Relaxed structures: MoY on amorphous Al2O3

The learned potential PET-MAD made the oxide and the electrode by melting and quenching. DFT then relaxed the atoms toward forces of 0.1 eV/Å.

A periodic stack of oxide and electrode (Al58Mo25O87Y25), relaxed in r2SCAN:
195
Lattice="10.5 0 0 0 10.5 0 0 0 27.5277" pbc="T T T"
O 7.222 8.689 0.113
Al 9.068 8.833 0.128
O 6.28 3.564 0.293
O 3.659 4.416 0.445
O 2.8 8.19 0.394
O 9.159 4.867 0.496
O 6.416 6.068 0.515
O 4.193 1.42 0.61
Al 5.93 1.839 0.61
Al 3.092 6.263 0.643
Al 0.588 0.858 0.67
Al 3.687 10.031 0.78
Al 3.066 2.778 0.853
Al 7.422 4.722 1.112
O 1.321 6.366 1.09
O 1.87 10.249 1.233
Al 5.944 7.647 1.377
Al 1.413 8.34 1.514
O 10.107 8.524 1.582
Al 10.352 5.57 1.68
O 5.163 9.439 1.688
O 10.232 1.742 1.943
O 4.356 6.753 1.902
O 6.426 1.401 2.259
O 2.553 2.697 2.548
O 9.207 6.446 2.688
O 7.394 4.291 2.828
O 0.458 4.392 2.833
O 6.906 7.918 2.83
Al 6.517 10.002 2.835
O 8.372 10.041 2.878
Al 0.824 2.675 3.092
O 2.152 7.97 3.161
Al 9.063 8.311 3.209
Al 9.229 1.026 3.34
Al 6.614 2.752 3.446
Al 3.589 6.851 3.474
O 2.888 5.281 3.844
Al 3.284 3.575 3.963
Al 8.265 5.622 4.037
O 8.019 2.018 4.235
O 4.937 2.876 4.218
O 0.202 1.462 4.267
Al 0.921 5.072 4.529
O 10.374 9.14 4.483
O 6.171 9.664 4.516
O 8.445 7.481 4.734
Al 6.468 7.715 4.683
Al 1.377 8.281 4.723
O 4.618 7.483 4.755
O 1.66 3.394 4.905
O 9.632 4.916 4.953
O 6.696 5.798 4.963
O 1.152 6.652 5.407
O 2.526 8.995 5.831
Al 0.858 1.989 5.868
Al 4.746 2.225 6.025
O 3.149 1.461 6.107
Al 8.071 1.948 6.082
Al 9.958 9.884 6.144
O 8.382 0.155 6.173
Al 6.479 10.018 6.232
Al 3.971 8.044 6.327
O 6.223 1.328 6.38
O 7.634 3.644 6.447
O 9.818 2.606 6.548
Al 6.387 4.902 6.535
Al 8.484 7.48 6.533
O 6.894 8.239 6.502
O 0.845 0.37 6.644
Al 9.349 4.391 6.647
O 4.837 3.86 6.654
O 4.784 9.473 7.046
Al 2.646 10.439 6.968
O 3.267 6.631 7.157
O 9.792 8.465 7.178
O 8.442 5.909 7.303
Al 1.421 6.462 7.266
O 0.488 4.91 7.354
Y 4.126 4.994 8.411
Y 7.252 6.148 9.297
Y 10.431 8.408 9.428
Y 4.901 9.293 9.367
Y 0.447 4.734 9.616
Mo 2.59 7.361 9.705
Y 6.121 2.285 10.034
Y 2.462 0.934 10.086
Y 9.891 1.474 10.804
Mo 4.562 6.637 11.148
Mo 9.03 6.128 11.539
Y 7.851 9.595 11.457
Mo 8.407 3.689 11.61
Mo 1.444 6.628 11.813
Y 3.223 3.82 11.919
Mo 6.239 4.775 11.858
Mo 2.78 8.941 11.894
Mo 4.398 0.52 12.032
Mo 0.376 9.599 12.641
Mo 0.289 3.849 12.726
Mo 6.928 7.063 12.857
Mo 5.506 8.967 12.868
Mo 1.634 1.07 13.203
Y 6.514 1.897 13.545
Mo 3.642 6.997 13.467
Mo 9.983 7.198 13.461
Mo 9.729 1.624 13.717
Mo 1.338 5.2 14.335
Mo 5.131 5.034 14.364
Mo 1.492 8.078 14.477
Y 8.313 4.75 14.628
Y 8.437 9.336 14.876
Y 3.768 9.819 14.906
Mo 5.854 7.28 15.294
Y 3.205 2.53 15.397
Mo 0.33 3.355 15.674
Mo 8.72 1.885 15.987
Mo 5.816 3.552 16.244
Y 0.793 0.129 16.495
Y 3.255 5.713 16.515
Y 6.219 0.433 16.847
Y 10.382 6.565 16.762
Mo 6.174 5.733 17.207
Mo 8.822 0.265 17.755
Y 3.904 8.564 18.119
Y 8.086 3.569 18.227
Y 7.503 7.859 18.373
Y 1.272 3.771 18.943
Y 4.673 2.293 19.159
Al 4.924 5.261 19.448
Al 10.423 0.659 19.964
O 3.738 8.604 20.283
O 0.386 2.391 20.47
O 6.982 7.81 20.585
O 1.83 5.032 20.693
Y 6.952 10.414 20.689
O 0.929 9.82 20.909
O 5.703 1.729 20.972
Al 5.188 7.749 21.033
O 9.109 10.449 21.016
O 4.595 6.069 21.092
Al 0.697 6.207 21.398
O 9.801 7.349 21.418
Al 2.415 9.047 21.356
Al 3.428 4.576 21.618
Al 8.038 7.217 21.931
Al 9.975 9.171 21.936
O 1.9 7.451 22.032
Al 0.619 3.14 22.076
O 5.501 9.065 22.205
O 2.37 3.028 22.37
O 0.196 4.906 22.605
Al 5.921 2.104 22.71
O 7.278 0.811 22.781
O 4.739 3.483 22.937
O 7.381 5.958 22.869
O 8.35 8.712 22.859
O 2.89 9.901 22.866
O 10.085 2.334 23.201
O 3.277 5.471 23.337
O 4.696 1.029 23.636
Al 8.531 1.852 23.633
Al 3.352 2.212 23.61
O 7.272 3.111 23.642
Al 2.587 7.023 23.596
O 0.231 9.373 23.618
Al 4.621 9.64 23.602
Al 7.533 9.875 23.819
Al 7.331 4.83 24.15
Al 1.695 10.235 24.124
Al 4.365 4.535 24.322
Al 0.06 5.241 24.306
O 3.791 8.071 24.384
O 1.007 6.748 24.512
O 1.947 1.393 24.583
O 8.55 0.457 24.83
O 6.157 9.464 24.791
O 8.902 5.089 25.023
O 3.355 3.336 25.148
Al 0.3 8.292 25.087
O 5.815 4.911 25.268
O 0.645 4.141 25.625
O 1.805 9.148 25.577
Al 1.77 2.77 25.707
O 9.609 8.03 26.247
Al 3.371 8.218 26.155
O 8.941 2.611 26.438
Al 9.511 4.172 26.428
Al 8.493 1.013 26.479
Al 6.163 9.661 26.544
O 3.979 6.47 26.598
O 4.416 9.587 26.693
O 6.792 0.785 26.996
Al 5.232 5.076 27.042
O 9.662 0.065 27.409
O 1.621 2.197 27.402

A periodic stack of oxide and electrode (Al58Mo25O87Y25), relaxed in r2SCAN:
195
Lattice="10.5 0 0 0 10.5 0 0 0 27.0699" pbc="T T T"
O 5.016 2.171 0.02
O 6.301 10.021 0.074
O 7.166 3.921 0.342
Al 6.166 8.321 0.252
O 4.383 5.092 0.402
O 0.768 1.295 0.454
Al 1.018 3.064 0.547
O 7.836 7.724 0.628
Al 5.511 3.767 0.719
Al 6.063 0.951 0.94
Al 2.744 4.954 1.01
O 0.746 9.27 1.009
O 4.8 7.896 1.213
Al 8.305 3.224 1.4
O 10.079 3.641 1.442
O 7.771 1.495 1.58
O 2.539 3.271 1.573
Al 0.578 7.548 1.668
O 1.876 6.232 1.825
Al 1.117 0.246 1.895
O 9.591 6.574 2.238
O 5.036 1.016 2.385
O 5.288 3.643 2.525
Al 7.998 7.362 2.485
O 2.641 0.6 2.629
Al 3.671 2.337 2.637
O 6.448 6.377 2.722
Al 8.493 0.398 2.775
Al 9.848 4.903 2.795
Al 4.869 7.25 2.797
O 7.971 9.188 2.843
O 8.189 4.183 2.935
O 10.285 0.493 3.054
Al 4.097 10.333 3.312
Al 6.522 4.7 3.396
O 1.06 7.871 3.518
O 3.825 6.041 3.602
Al 1.972 6.287 3.651
O 4.575 8.708 3.804
O 0.606 5.062 4.018
O 3.032 2.685 4.275
O 8.129 0.714 4.447
O 8.121 7.273 4.443
Al 7.97 9.037 4.649
O 4.412 0.403 4.938
Al 10.435 0.358 4.861
O 6.768 4.914 5.152
Al 0.725 8.347 5.227
O 9.611 9.328 5.316
O 2.209 6.388 5.438
O 1.501 9.969 5.402
Al 1.705 2.77 5.545
Al 3.913 5.86 5.466
Al 4.251 2.106 5.559
Al 4.828 9.123 5.643
O 0.149 1.885 5.674
Al 8.047 6.074 5.745
O 6.627 9.553 5.73
Al 7.133 0.833 5.903
O 6.012 2.212 5.96
O 4.372 4.194 5.976
Al 0.581 5.563 5.969
O 4.851 7.259 6.051
O 9.379 5.047 6.258
O 0.173 7.302 6.526
O 2.829 1.815 6.646
Al 6.071 3.963 6.614
O 1.477 4.148 6.571
Al 2.281 0.019 7.019
O 3.883 9.609 7.098
O 8.322 0.728 7.199
O 7.787 6.957 7.27
Al 9.918 1.627 7.535
Y 9.127 8.857 7.71
Y 5.736 6.94 8.03
Y 2.319 3.344 8.509
Y 8.891 4.909 8.528
Mo 0.894 0.207 9.257
Y 4.302 10.052 9.266
Y 7.684 1.337 9.607
Y 1.531 7.723 9.775
Mo 10.478 2.416 9.94
Y 5.583 3.902 9.948
Mo 3.714 5.913 10.565
Mo 0.426 4.68 10.823
Y 6.656 7.6 11.248
Y 9.455 9.539 11.216
Mo 2.118 0.275 11.381
Mo 8.133 4.404 11.67
Mo 9.462 6.479 11.859
Mo 4.87 0.689 12.011
Y 2.98 3.144 12.235
Mo 1.925 5.871 12.262
Mo 4.888 5.427 12.641
Mo 7.409 0.738 12.665
Mo 6.27 2.908 12.7
Y 3.894 8.427 12.657
Y 10.193 2.198 12.89
Y 0.855 8.311 13.505
Mo 2.435 0.527 13.712
Mo 8.412 7.846 13.739
Mo 7.315 5.498 13.868
Mo 6.482 9.527 14.188
Mo 4.744 1.051 14.431
Mo 3.043 5.991 14.51
Y 10.267 5.178 14.818
Mo 5.27 4.18 14.92
Mo 5.684 7.272 15.138
Y 7.6 2.356 15.292
Y 9.511 10.331 15.401
Y 2.547 2.918 15.717
Y 2.987 8.847 16.1
Mo 8.009 7.604 16.172
Mo 0.026 7.703 16.259
Mo 4.182 5.661 16.592
Mo 7.395 4.927 16.834
Y 6.242 9.998 17.203
Mo 9.431 5.96 17.824
Y 9.744 2.883 17.87
Y 5.396 3.068 17.94
Y 1.649 5.838 18.438
Y 6.123 6.857 18.548
Y 9.486 8.997 18.588
Al 7.925 4.514 19.418
O 5.91 9.94 19.677
O 8.764 3.046 19.947
O 5.905 2.274 20.159
O 2.542 4.641 20.207
O 4.563 7.288 20.168
O 2.966 9.772 20.448
O 0.751 2.093 20.477
Al 4.606 9.039 20.477
O 0.404 9.967 20.534
Al 9.195 6.474 20.613
O 1.834 6.943 20.588
Al 6.671 0.745 20.652
Al 1.605 8.652 20.711
O 3.193 2.086 20.845
Al 3.57 5.955 20.834
O 8.829 8.228 20.754
O 8.481 0.591 20.912
Al 1.962 0.728 20.922
O 7.661 5.477 21.017
Al 9.564 2.059 21.08
Al 1.909 3.32 21.074
Al 4.692 2.917 21.251
O 4.968 4.723 21.266
Al 9.373 9.662 21.511
Al 6.46 5.037 22.229
O 10.112 6.177 22.224
O 4.979 8.879 22.183
O 6.168 0.672 22.358
Al 1.366 6.737 22.547
O 1.32 8.513 22.513
O 3.191 6.419 22.566
O 1.696 0.657 22.708
O 9.935 2.389 22.772
O 1.938 3.522 22.879
O 4.681 2.857 23.03
O 7.118 3.542 23.064
Al 4.481 7.449 23.108
O 6.091 6.537 23.227
O 9.56 9.807 23.236
Al 6.167 1.977 23.6
Al 0.845 9.859 23.644
Al 5.451 9.922 23.579
Al 1.185 2.044 23.755
Al 8.664 2.99 23.846
Al 3.414 3.665 23.974
Al 9.734 5.855 23.966
O 7.016 9.194 24.227
O 0.937 6.261 24.302
O 7.829 1.499 24.434
O 4.234 8.636 24.432
Al 6.961 7.428 24.503
O 5.143 0.849 24.623
O 9.37 4.326 24.628
Al 8.444 10.306 24.57
O 4.114 5.023 24.763
O 0.365 0.907 24.864
O 8.646 7.039 24.872
O 2.741 2.363 25.012
O 1.351 9.127 25.195
Al 3.021 8.85 25.719
Al 3.947 1.29 25.849
O 5.909 7.15 25.912
Al 4.439 6.137 26.03
Al 1.343 6.241 25.99
O 9.292 9.61 26.021
O 2.913 7.093 26.218
Al 0.509 10.337 26.332
Al 9.11 7.861 26.458
O 3.218 10.374 26.516
O 1.565 4.61 26.75
O 0.107 7.071 26.942

A periodic stack of oxide and electrode (Al58Mo25O87Y25), relaxed in r2SCAN:
195
Lattice="10.5 0 0 0 10.5 0 0 0 27.8307" pbc="T T T"
O 7.856 9.761 0.146
Al 3.565 1.407 0.216
O 4.462 2.937 0.26
O 5.544 7.664 0.414
Al 9.167 5.449 0.531
Al 1.93 5.731 0.487
O 4.941 0.132 0.551
Al 4.323 8.979 0.643
Al 6.075 3.353 0.796
O 8.542 3.758 0.835
Al 9.589 9.763 0.875
Al 6.626 0.199 1.003
O 7.008 1.888 1.105
O 0.284 5.274 1.132
O 8.102 6.638 1.061
O 9.683 0.977 1.179
O 1.022 9.669 1.32
O 2.159 7.296 1.383
Al 1.056 1.137 1.611
O 5.701 4.954 1.639
Al 6.488 6.604 1.573
Al 8.69 2.268 1.946
O 2.493 4.689 2.02
O 2.889 1.506 2.08
O 9.397 8.868 2.424
O 3.927 9.094 2.396
Al 4.135 4.925 2.519
O 0.171 2.708 2.552
Al 0.84 4.358 2.559
O 6.638 9.905 2.624
Al 2.926 7.715 2.884
Al 0.539 9.273 3.033
O 6.758 7.277 3.239
Al 7.833 8.716 3.223
O 4.17 6.525 3.295
O 0.741 0.425 3.456
O 7.959 2.019 3.538
Al 5.061 9.921 3.548
Al 3.534 2.146 3.602
O 4.425 3.748 3.782
O 4.989 1.146 4.036
O 1.611 8.213 3.97
Al 0.466 1.952 4.226
O 0.503 4.675 4.212
Al 5.422 7.176 4.46
O 2.099 2.623 4.603
Al 6.669 1.777 4.706
O 5.057 8.8 4.846
O 8.489 9.135 4.794
Al 5.056 4.323 5.397
O 9.884 1.599 5.58
Al 2.114 4.23 5.621
Al 10.113 5.184 5.608
O 2.336 5.973 5.579
O 6.368 3.208 5.731
O 5.555 6.002 5.731
O 10.283 6.97 5.735
Al 1.522 7.474 5.659
Al 8.772 0.181 5.791
O 8.503 4.856 5.852
O 7.12 0.651 6.007
Al 8.957 8.043 6.112
O 3.69 3.846 6.386
O 0.625 4.006 6.708
Al 7.615 3.863 6.905
O 1.754 8.585 6.975
O 9.574 9.535 6.96
O 7.716 7.488 7.14
Al 10.4 2.349 7.218
O 1.074 1.011 7.448
Al 6.162 6.727 7.625
O 8.735 2.768 7.792
O 6.551 4.875 7.945
Al 0.685 9.778 7.853
Y 5.843 10.412 8.199
Y 4.363 4.119 8.413
Y 2.703 7.802 8.997
Y 2.299 1.428 9.237
Y 0.645 4.823 9.162
Y 8.77 8.148 9.168
Y 8.734 2.152 10.043
Y 6.996 5.361 10.183
Mo 5.584 7.973 10.277
Mo 4 9.883 10.823
Mo 7.121 9.869 10.847
Y 5.272 1.838 11.212
Y 0.485 9.803 11.21
Y 3.684 5.195 11.261
Mo 9.587 5.118 11.658
Mo 0.898 6.698 11.786
Y 1.103 3.142 12.16
Mo 2.948 8.125 12.164
Y 8.319 7.645 12.627
Mo 8.281 0.575 12.744
Mo 5.56 9.477 12.91
Y 7.199 3.931 12.959
Mo 5.295 6.69 13.013
Y 2.912 0.655 13.69
Mo 2.506 5.867 13.923
Mo 4.199 3.516 13.983
Mo 10.322 5.427 14.118
Mo 6.184 1.51 14.358
Y 0.499 8.63 14.598
Mo 7.786 9.917 14.729
Mo 3.6 8.164 14.835
Y 9.566 2.258 14.869
Mo 6.289 7.628 15.007
Mo 7.983 5.492 15.215
Mo 1.977 3.745 15.285
Mo 4.84 5.377 15.531
Mo 6.55 3.527 15.905
Mo 5.216 10.169 15.911
Mo 2.147 6.647 16.199
Mo 4.245 2.166 16.284
Mo 2.872 9.937 16.51
Mo 1.856 1.76 16.673
Y 8.432 7.88 16.954
Y 10.225 4.886 17.229
Y 7.269 1.037 17.514
Y 4.638 7.773 17.828
Y 3.227 4.404 18.188
Y 6.978 4.907 18.335
Y 1.067 8.578 18.321
O 8.932 4.084 18.901
Y 3.696 0.755 19.034
Al 9.478 7.076 20.122
O 2.215 4.236 20.16
O 0.331 8.301 20.381
Al 9.595 4.113 20.481
Al 4.836 6.083 20.604
O 10.455 5.599 20.801
O 2.615 1.235 21.028
O 10.487 2.613 20.96
Al 1.762 2.799 21.116
O 8.466 0.449 21.333
O 8.354 7.783 21.406
Al 1.789 5.452 21.495
O 6.3 5.812 21.618
O 8.304 3.653 21.652
Al 9.043 1.974 21.83
O 3.442 6.345 21.752
Al 0.991 8.463 21.963
Al 8.637 9.419 22.095
O 2.588 9.155 22.205
Al 3.262 0.402 22.513
O 1.818 3.897 22.573
Al 7.117 4.584 22.648
Al 6.961 7.318 22.568
O 1.193 6.824 22.671
O 10.285 9.356 22.91
Al 3.571 7.756 22.973
O 5.326 7.953 23.037
O 3.602 2.011 23.316
O 7.428 9.057 23.339
O 6.337 3.369 23.53
O 9.326 1.862 23.572
O 7.671 6.015 23.676
O 4.152 10.122 23.86
Al 2.654 3.489 24.146
Al 5.842 9.535 24.051
Al 5.185 2.274 24.184
Al 0.756 6.085 24.214
O 9.99 4.83 24.346
O 6.431 0.876 24.523
Al 10.106 3.094 24.637
O 2.232 5.236 24.709
O 3.05 7.81 24.732
Al 10.449 9.222 24.673
Al 8.178 1.117 24.772
O 10.129 7.406 24.843
O 1.262 2.543 25.021
Al 8.732 6.218 25.093
O 4.162 3.388 25.21
O 1.374 10.065 25.304
O 8.971 10.079 25.338
Al 3.495 9.52 25.527
O 5.353 8.971 25.735
O 8.815 2.476 25.843
Al 3.018 6.347 25.874
Al 1.777 1.151 26.035
O 4.88 6.073 25.964
O 7.621 7.461 26.029
O 3.494 0.791 26.246
Al 5.868 7.431 26.4
Al 4.619 4.293 26.634
O 8.909 5.217 26.609
Al 8.491 8.875 26.578
Al 8.12 3.668 26.881
O 1.511 6.816 26.871
O 6.415 3.941 26.97
O 3.158 5.068 27.284
O 3.051 8.923 27.277
O 10.107 8.71 27.355
O 1.667 1.515 27.773
Al 1.416 8.352 27.811
